Relaxed surfaces of SbIY4O4 (C2/m)

Miller indices refer to the conventional cell with roughly a = 13.1 Å, b = 3.9 Å, c = 7.9 Å, beta = 107.5°. A slab's termination, or an adsorbate's site, needn't be the most stable one. Unless it was free, the lattice is the bulk crystal's, which may come from another functional.

A (100) slab (3 I, 12 O, 3 Sb and 12 Y atoms), relaxed in r2SCAN:
30
Lattice="3.9302 0 0 0 7.9304 0 0 0 33.8772" pbc="T T F"
O 1.965 3.004 7.582
O 0 0.1 7.871
Y 0 2.182 8.025
Y 0 6.214 8.657
I 1.965 1.934 10.783
Sb 1.965 5.868 10.802
Y 0 7.818 12.654
Y 0 4.002 12.8
O 0 1.935 13.715
O 1.965 7.884 13.711
O 1.965 3.946 13.938
O 0 5.938 13.861
Y 1.965 1.845 14.819
Y 1.965 6.038 14.915
Sb 0 0 16.939
I 0 3.965 16.939
Y 1.965 1.892 18.962
Y 1.965 6.085 19.058
O 1.965 3.984 19.939
O 0 1.992 20.016
O 1.965 0.046 20.166
O 0 5.995 20.162
Y 0 3.929 21.077
Y 0 0.112 21.223
Sb 1.965 2.063 23.075
I 1.965 5.996 23.094
Y 0 1.717 25.22
Y 0 5.748 25.853
O 0 7.83 26.006
O 1.965 4.927 26.295
